Relaxed structures: P63/mmc MoTe2(0001) on I-42d CuBSe2(101)

8 cells of MoTe2(0001) on 3 of CuBSe2(101), with [1-100] along [11-1]; the film is strained by +2.7% and −2.8% in the plane and +0.2% along its normal. The learned potential PET-MAD placed the film on the substrate, for up to three pairs of terminations. DFT then relaxed up to 6 Å on each side of the interface, with the rest of the substrate held and the rest of the film rigid, and the same atoms of each slab alone.

The interface (24 B, 24 Cu, 32 Mo, 48 Se and 64 Te atoms), relaxed in r2SCAN+rVV10:
192
Lattice="-2.6367 5.4954 0 -13.1833 -5.4954 0 0 0 60.48" pbc="T T F"
Se -11.901 0.525 7.827
Se -6.628 0.525 7.827
Se -1.355 0.525 7.827
Se -14.73 -1.684 8.525
Se -9.457 -1.684 8.525
Se -4.183 -1.684 8.525
B -10.257 -3.503 8.711
B -7.62 1.992 8.711
B -2.347 1.992 8.711
B -10.555 -0.084 9.245
B -5.281 -0.084 9.245
B -2.645 5.412 9.245
Se -11.946 -3.863 9.641
Se -9.309 1.632 9.641
Se -4.036 1.632 9.641
Cu -13.241 -2.025 10.373
Cu -7.968 -2.025 10.373
Cu -5.331 3.471 10.373
Se -11.615 -0.426 10.999
Se -6.342 -0.426 10.999
Se -1.069 -0.426 10.999
Cu -10.543 -4.206 11.532
Cu -7.906 1.29 11.532
Cu -2.633 1.29 11.532
Se -14.504 -2.399 12.348
Se -9.231 -2.399 12.348
Se -6.594 3.096 12.348
B -10.549 -0.838 12.724
B -5.276 -0.838 12.724
B -2.639 4.658 12.724
Se -12.108 -4.635 13.292
Se -9.472 0.86 13.292
Se -4.198 0.86 13.292
B -13.183 -2.945 13.87
B -7.91 -2.945 13.87
B -5.273 2.55 13.87
Se -11.865 -1.372 14.235
Se -6.592 -1.372 14.235
Se -3.955 4.124 14.235
Cu -13.183 0.435 15.027
Cu -7.91 0.435 15.027
Cu -2.637 0.435 15.027
Se -8.985 -3.37 15.605
Se -6.348 2.125 15.605
Se -1.075 2.125 15.605
Cu -10.547 -1.68 16.183
Cu -5.273 -1.68 16.183
Cu -2.637 3.815 16.183
Se -14.502 0.127 16.975
Se -9.228 0.127 16.975
Se -3.955 0.127 16.975
B -13.183 -3.795 17.34
B -10.547 1.7 17.34
B -5.273 1.7 17.34
Se -12.108 -2.105 17.919
Se -6.835 -2.105 17.919
Se -4.198 3.39 17.919
B -13.183 -0.415 18.497
B -7.91 -0.415 18.497
B -2.637 -0.415 18.497
Se -11.865 1.158 18.862
Se -6.592 1.158 18.862
Se -1.318 1.158 18.862
Cu -10.547 -2.53 19.654
Cu -7.91 2.965 19.654
Cu -2.637 2.965 19.654
Se -14.267 -0.841 20.23
Se -8.997 -0.838 20.234
Se -3.715 -0.852 20.251
Cu -13.215 -4.683 20.82
Cu -10.581 0.819 20.826
Cu -5.29 0.825 20.845
Se -11.896 -2.851 21.524
Se -9.268 2.655 21.541
Se -3.947 2.65 21.586
B -13.186 -1.295 21.957
B -7.92 -1.285 21.969
B -5.268 4.188 21.994
Se -12.142 0.403 22.545
Se -6.883 0.415 22.549
Se -1.581 0.397 22.542
B -10.635 -3.371 23.055
B -8.032 2.13 23.079
B -2.681 2.095 23.126
Se -14.47 -1.833 23.51
Se -9.268 -1.844 23.479
Se -6.631 3.629 23.52
Cu -12.945 -5.312 23.922
Cu -10.4 0.166 24.049
Cu -5.065 0.2 23.961
Se -11.443 -3.8 24.854
Se -3.426 1.582 24.917
Se -8.786 1.652 24.897
Cu -5.533 2.423 25.224
Cu -8.311 -3.064 25.278
Cu -12.807 -1.955 25.275
Te -9.328 -3.1 27.732
Te -12.416 -1.071 27.706
Te -12.77 -4.504 27.823
Te -6.101 -1.683 27.796
Te -2.826 -0.361 27.819
Te -9.08 0.318 27.826
Te -5.811 1.762 27.8
Te -2.495 3.116 27.829
Mo -10.342 -1.3 29.535
Mo -13.266 0.782 29.512
Mo -13.613 -2.632 29.587
Mo -7.018 0.11 29.597
Mo -3.726 1.49 29.588
Mo -9.961 2.182 29.579
Mo -6.711 3.562 29.622
Mo -3.417 4.905 29.638
Te -9.419 -3.108 31.328
Te -12.377 -1.019 31.343
Te -12.672 -4.463 31.364
Te -6.135 -1.715 31.407
Te -2.843 -0.331 31.416
Te -9.109 0.313 31.356
Te -5.793 1.722 31.388
Te -2.484 3.077 31.403
Te -13.641 -2.651 34.873
Te -10.345 -1.277 34.873
Te -7.049 0.097 34.873
Te -13.311 0.784 34.873
Te -3.753 1.471 34.873
Te -10.015 2.158 34.873
Te -6.72 3.531 34.873
Te -3.424 4.905 34.873
Mo -12.744 -4.48 36.67
Mo -9.448 -3.106 36.67
Mo -6.152 -1.732 36.67
Mo -12.414 -1.045 36.67
Mo -2.857 -0.358 36.67
Mo -9.119 0.329 36.67
Mo -5.823 1.702 36.67
Mo -2.527 3.076 36.67
Te -13.641 -2.652 38.466
Te -10.345 -1.278 38.466
Te -7.049 0.096 38.466
Te -13.311 0.783 38.466
Te -3.754 1.47 38.466
Te -10.016 2.157 38.466
Te -6.72 3.53 38.466
Te -3.424 4.904 38.466
Te -12.741 -4.476 42.003
Te -9.445 -3.103 42.003
Te -6.149 -1.729 42.003
Te -12.411 -1.042 42.003
Te -2.853 -0.355 42.003
Te -9.115 0.332 42.003
Te -5.819 1.706 42.003
Te -2.523 3.08 42.003
Mo -13.638 -2.648 43.799
Mo -10.342 -1.275 43.799
Mo -7.046 0.099 43.799
Mo -13.308 0.786 43.799
Mo -3.751 1.473 43.799
Mo -10.013 2.16 43.799
Mo -6.717 3.534 43.799
Mo -3.421 4.908 43.799
Te -12.74 -4.478 45.596
Te -9.444 -3.104 45.596
Te -6.149 -1.731 45.596
Te -12.411 -1.044 45.596
Te -2.853 -0.357 45.596
Te -9.115 0.33 45.596
Te -5.819 1.704 45.596
Te -2.523 3.078 45.596
Te -13.692 -2.656 49.085
Te -10.396 -1.282 49.085
Te -7.1 0.092 49.085
Te -13.362 0.779 49.085
Te -3.804 1.466 49.085
Te -10.066 2.152 49.085
Te -6.771 3.526 49.085
Te -3.475 4.9 49.085
Mo -12.795 -4.484 50.88
Mo -9.499 -3.11 50.88
Mo -6.203 -1.736 50.88
Mo -12.465 -1.049 50.88
Mo -2.907 -0.363 50.88
Mo -9.169 0.324 50.88
Mo -5.873 1.698 50.88
Mo -2.578 3.072 50.88
Te -13.691 -2.657 52.671
Te -10.395 -1.283 52.671
Te -7.099 0.091 52.671
Te -13.361 0.778 52.671
Te -3.803 1.465 52.671
Te -10.065 2.152 52.671
Te -6.769 3.525 52.671
Te -3.474 4.899 52.671

The strained slab of P63/mmc MoTe2(0001) alone (32 Mo and 64 Te atoms), relaxed in r2SCAN+rVV10:
96
Lattice="-2.6367 5.4954 0 -13.1833 -5.4954 0 0 0 38.4" pbc="T T F"
Te -12.685 -4.49 6.769
Te -9.387 -3.115 6.769
Te -6.091 -1.74 6.768
Te -12.355 -1.056 6.767
Te -2.796 -0.369 6.772
Te -9.058 0.318 6.768
Te -5.763 1.694 6.77
Te -2.467 3.065 6.77
Mo -13.583 -2.66 8.562
Mo -10.288 -1.286 8.56
Mo -6.993 0.088 8.561
Mo -13.252 0.774 8.561
Mo -3.698 1.462 8.562
Mo -9.959 2.149 8.56
Mo -6.663 3.523 8.562
Mo -3.367 4.897 8.562
Te -12.683 -4.489 10.355
Te -9.389 -3.115 10.357
Te -6.094 -1.74 10.357
Te -12.354 -1.055 10.358
Te -2.798 -0.366 10.358
Te -9.058 0.32 10.356
Te -5.764 1.695 10.357
Te -2.466 3.067 10.357
Te -13.642 -2.668 13.835
Te -10.346 -1.294 13.835
Te -7.051 0.08 13.835
Te -13.313 0.767 13.835
Te -3.755 1.454 13.835
Te -10.017 2.141 13.835
Te -6.721 3.515 13.835
Te -3.425 4.889 13.835
Mo -12.746 -4.497 15.631
Mo -9.45 -3.123 15.631
Mo -6.154 -1.749 15.631
Mo -12.416 -1.062 15.631
Mo -2.858 -0.375 15.631
Mo -9.12 0.312 15.631
Mo -5.824 1.686 15.631
Mo -2.528 3.06 15.631
Te -13.642 -2.669 17.427
Te -10.347 -1.295 17.427
Te -7.051 0.079 17.427
Te -13.313 0.766 17.427
Te -3.755 1.453 17.427
Te -10.017 2.14 17.427
Te -6.721 3.514 17.427
Te -3.425 4.888 17.427
Te -12.742 -4.493 20.964
Te -9.446 -3.119 20.964
Te -6.15 -1.745 20.964
Te -12.412 -1.059 20.964
Te -2.855 -0.372 20.964
Te -9.117 0.315 20.964
Te -5.821 1.689 20.964
Te -2.525 3.063 20.964
Mo -13.639 -2.665 22.761
Mo -10.344 -1.291 22.761
Mo -7.048 0.083 22.761
Mo -13.31 0.769 22.761
Mo -3.752 1.456 22.761
Mo -10.014 2.143 22.761
Mo -6.718 3.517 22.761
Mo -3.422 4.891 22.761
Te -12.742 -4.495 24.557
Te -9.446 -3.121 24.557
Te -6.15 -1.747 24.557
Te -12.412 -1.06 24.557
Te -2.854 -0.373 24.557
Te -9.116 0.314 24.557
Te -5.821 1.687 24.557
Te -2.525 3.061 24.557
Te -13.693 -2.673 28.046
Te -10.398 -1.299 28.046
Te -7.102 0.075 28.046
Te -13.364 0.762 28.046
Te -3.806 1.449 28.046
Te -10.068 2.136 28.046
Te -6.772 3.51 28.046
Te -3.476 4.884 28.046
Mo -12.796 -4.501 29.842
Mo -9.5 -3.127 29.842
Mo -6.204 -1.753 29.842
Mo -12.466 -1.066 29.842
Mo -2.909 -0.379 29.842
Mo -9.171 0.308 29.842
Mo -5.875 1.682 29.842
Mo -2.579 3.055 29.842
Te -13.692 -2.674 31.633
Te -10.396 -1.3 31.633
Te -7.101 0.074 31.633
Te -13.363 0.761 31.633
Te -3.805 1.448 31.633
Te -10.067 2.135 31.633
Te -6.771 3.509 31.633
Te -3.475 4.883 31.633

The interface (24 B, 24 Cu, 32 Mo, 48 Se and 64 Te atoms), relaxed in r2SCAN+rVV10:
192
Lattice="-2.6367 5.4954 0 -13.1833 -5.4954 0 0 0 60.48" pbc="T T F"
Se -11.225 -2.84 7.625
Se -8.588 2.655 7.625
Se -3.315 2.655 7.625
Cu -13.1 -3.973 7.895
Cu -10.464 1.523 7.895
Cu -5.19 1.523 7.895
Cu -12.933 -1.572 8.677
Cu -7.66 -1.572 8.677
Cu -5.023 3.924 8.677
Se -11.939 0.511 9.226
Se -6.666 0.511 9.226
Se -1.393 0.511 9.226
B -10.606 -3.339 9.525
B -7.97 2.156 9.525
B -2.696 2.156 9.525
Se -14.748 -1.676 10.154
Se -9.474 -1.676 10.154
Se -4.201 -1.676 10.154
B -13.181 -5.471 10.723
B -10.544 0.025 10.723
B -5.271 0.025 10.723
Se -11.88 -3.896 11.09
Se -9.243 1.599 11.09
Se -3.97 1.599 11.09
Cu -13.186 -2.085 11.88
Cu -7.912 -2.085 11.88
Cu -5.276 3.41 11.88
Se -11.621 -0.406 12.455
Se -6.348 -0.406 12.455
Se -1.075 -0.406 12.455
Cu -10.547 -4.21 13.029
Cu -7.91 1.285 13.029
Cu -2.637 1.285 13.029
Se -14.502 -2.403 13.821
Se -9.228 -2.403 13.821
Se -6.592 3.092 13.821
B -10.547 -0.83 14.186
B -5.273 -0.83 14.186
B -2.637 4.666 14.186
Se -12.108 -4.635 14.764
Se -9.472 0.86 14.764
Se -4.198 0.86 14.764
B -13.183 -2.945 15.343
B -7.91 -2.945 15.343
B -5.273 2.55 15.343
Se -11.865 -1.372 15.708
Se -6.592 -1.372 15.708
Se -3.955 4.124 15.708
Cu -13.183 0.435 16.499
Cu -7.91 0.435 16.499
Cu -2.637 0.435 16.499
Se -8.985 -3.37 17.078
Se -6.348 2.125 17.078
Se -1.075 2.125 17.078
Cu -10.547 -1.68 17.656
Cu -5.273 -1.68 17.656
Cu -2.637 3.815 17.656
Se -14.502 0.127 18.448
Se -9.228 0.127 18.448
Se -3.955 0.127 18.448
B -13.183 -3.795 18.813
B -10.547 1.7 18.813
B -5.273 1.7 18.813
Se -12.108 -2.105 19.391
Se -6.835 -2.105 19.391
Se -4.198 3.39 19.391
B -13.195 -0.408 19.954
B -7.92 -0.408 19.956
B -2.649 -0.41 19.959
Se -11.878 1.154 20.331
Se -6.603 1.154 20.336
Se -1.334 1.154 20.333
Cu -10.559 -2.545 21.185
Cu -7.927 2.952 21.192
Cu -2.654 2.953 21.187
Se -14.265 -0.812 21.668
Se -8.99 -0.814 21.669
Se -3.712 -0.818 21.68
Cu -13.283 -4.721 22.32
Cu -10.637 0.777 22.313
Cu -5.36 0.776 22.325
Se -11.994 -2.885 23.021
Se -9.357 2.613 23.036
Se -4.068 2.611 23.042
B -13.201 -1.158 23.4
B -7.938 -1.159 23.413
B -5.289 4.329 23.425
B -10.276 -3.244 23.876
B -7.641 2.252 23.896
B -2.353 2.252 23.909
Se -12.123 0.43 24.152
Se -6.854 0.427 24.16
Se -1.57 0.426 24.172
Se -14.536 -1.782 24.804
Se -9.305 -1.778 24.788
Se -6.649 3.705 24.809
Te -12.386 -5.009 27.992
Te -9.088 -3.647 28.012
Te -5.808 -2.263 28.009
Te -12.051 -1.578 27.989
Te -2.491 -0.879 28.024
Te -8.755 -0.182 28.017
Te -5.458 1.175 28
Te -2.192 2.527 28.03
Mo -13.286 -3.185 29.788
Mo -9.993 -1.809 29.789
Mo -6.693 -0.428 29.8
Mo -12.962 0.245 29.792
Mo -3.415 0.933 29.82
Mo -9.67 1.63 29.81
Mo -6.369 2.997 29.794
Mo -3.067 4.378 29.803
Te -12.383 -5.006 31.589
Te -9.101 -3.638 31.59
Te -5.794 -2.258 31.594
Te -12.056 -1.578 31.583
Te -2.497 -0.897 31.598
Te -8.763 -0.204 31.591
Te -5.476 1.176 31.602
Te -2.163 2.546 31.595
Te -13.301 -3.192 35.09
Te -10.005 -1.818 35.09
Te -6.709 -0.445 35.09
Te -12.971 0.242 35.09
Te -3.413 0.929 35.09
Te -9.675 1.616 35.09
Te -6.379 2.99 35.09
Te -3.084 4.364 35.09
Mo -12.404 -5.021 36.886
Mo -9.108 -3.647 36.886
Mo -5.812 -2.274 36.886
Mo -12.074 -1.587 36.886
Mo -2.517 -0.9 36.886
Mo -8.778 -0.213 36.886
Mo -5.483 1.161 36.886
Mo -2.187 2.535 36.886
Te -13.301 -3.193 38.682
Te -10.005 -1.819 38.682
Te -6.709 -0.446 38.682
Te -12.971 0.241 38.682
Te -3.413 0.928 38.682
Te -9.676 1.615 38.682
Te -6.38 2.989 38.682
Te -3.084 4.363 38.682
Te -12.401 -5.018 42.219
Te -9.105 -3.644 42.219
Te -5.809 -2.27 42.219
Te -12.071 -1.583 42.219
Te -2.513 -0.896 42.219
Te -8.775 -0.209 42.219
Te -5.479 1.165 42.219
Te -2.183 2.538 42.219
Mo -13.298 -3.19 44.016
Mo -10.002 -1.816 44.016
Mo -6.706 -0.442 44.016
Mo -12.968 0.245 44.016
Mo -3.41 0.932 44.016
Mo -9.672 1.619 44.016
Mo -6.377 2.992 44.016
Mo -3.081 4.366 44.016
Te -12.4 -5.02 45.813
Te -9.104 -3.646 45.813
Te -5.809 -2.272 45.813
Te -12.071 -1.585 45.813
Te -2.513 -0.898 45.813
Te -8.775 -0.211 45.813
Te -5.479 1.163 45.813
Te -2.183 2.537 45.813
Te -13.352 -3.197 49.302
Te -10.056 -1.824 49.302
Te -6.76 -0.45 49.302
Te -13.022 0.237 49.302
Te -3.464 0.924 49.302
Te -9.726 1.611 49.302
Te -6.431 2.985 49.302
Te -3.135 4.359 49.302
Mo -12.455 -5.025 51.097
Mo -9.159 -3.652 51.097
Mo -5.863 -2.278 51.097
Mo -12.125 -1.591 51.097
Mo -2.567 -0.904 51.097
Mo -8.829 -0.217 51.097
Mo -5.533 1.157 51.097
Mo -2.237 2.531 51.097
Te -13.351 -3.198 52.888
Te -10.055 -1.824 52.888
Te -6.759 -0.451 52.888
Te -13.021 0.236 52.888
Te -3.463 0.923 52.888
Te -9.725 1.61 52.888
Te -6.429 2.984 52.888
Te -3.134 4.358 52.888
